Relaxed surfaces of RbF (Fm-3m)

Miller indices refer to the conventional cell with roughly a = 5.6 Å. A slab's termination, or an adsorbate's site, needn't be the most stable one. Unless it was free, the lattice is the bulk crystal's, which may come from another functional.

A (100) slab (6 F and 6 Rb atoms), relaxed in r2SCAN:
12
Lattice="3.9845 0 0 0 3.9845 0 0 0 29.9874" pbc="T T F"
Rb 0 0 7.945
F 1.992 1.992 8.001
F 0 0 10.738
Rb 1.992 1.992 10.767
Rb 0 0 13.579
F 1.992 1.992 13.592
F 0 0 16.395
Rb 1.992 1.992 16.409
Rb 0 0 19.22
F 1.992 1.992 19.249
F 0 0 21.987
Rb 1.992 1.992 22.042

A (110) slab (16 F and 16 Rb atoms), relaxed in r2SCAN:
32
Lattice="5.635 0 0 0 7.9691 0 0 0 31.8381" pbc="T T F"
Rb 0 0 8.046
F 2.817 0 8.116
F 0 1.875 9.984
Rb 2.817 1.938 9.977
Rb 2.817 6.031 9.977
F 0 6.094 9.984
Rb 0 3.985 11.827
F 2.817 3.985 11.879
Rb 0 0 12.014
F 2.817 0 11.952
F 0 2.035 13.932
Rb 2.817 2.021 13.927
F 0 5.934 13.932
Rb 2.817 5.948 13.927
Rb 0 0 15.911
F 2.817 0 15.891
Rb 0 3.985 15.928
F 2.817 3.985 15.947
F 0 1.949 17.906
Rb 2.817 1.964 17.911
F 0 6.02 17.906
Rb 2.817 6.005 17.911
Rb 0 3.985 19.824
F 2.817 3.985 19.886
Rb 0 0 20.011
F 2.817 0 19.959
Rb 2.817 2.047 21.861
F 0 2.109 21.854
F 0 5.86 21.854
Rb 2.817 5.922 21.861
F 2.817 3.985 23.722
Rb 0 3.985 23.792

A (210) slab (12 F and 12 Rb atoms), relaxed in r2SCAN:
24
Lattice="5.635 0 0 -2.8175 6.3001 0 0 0 29.7602" pbc="T T F"
Rb 0 0.157 7.978
F 2.817 0.162 8.051
F 0 2.449 9.325
Rb 2.817 2.515 9.297
Rb 0 5.025 10.383
F 2.817 5.085 10.366
F 2.817 1.262 11.749
Rb 0 1.237 11.791
F 0 3.793 12.972
Rb 2.817 3.804 12.961
Rb 0 6.289 14.257
F 2.817 6.277 14.299
Rb 0 2.532 15.503
F 2.817 2.543 15.462
F 0 5.027 16.788
Rb 2.817 5.016 16.8
F 0 1.258 18.011
Rb 2.817 1.283 17.969
F 2.817 3.735 19.394
Rb 0 3.795 19.378
F 2.817 0.071 20.435
Rb 0 0.005 20.463
F 0 2.358 21.709
Rb 2.817 2.363 21.783
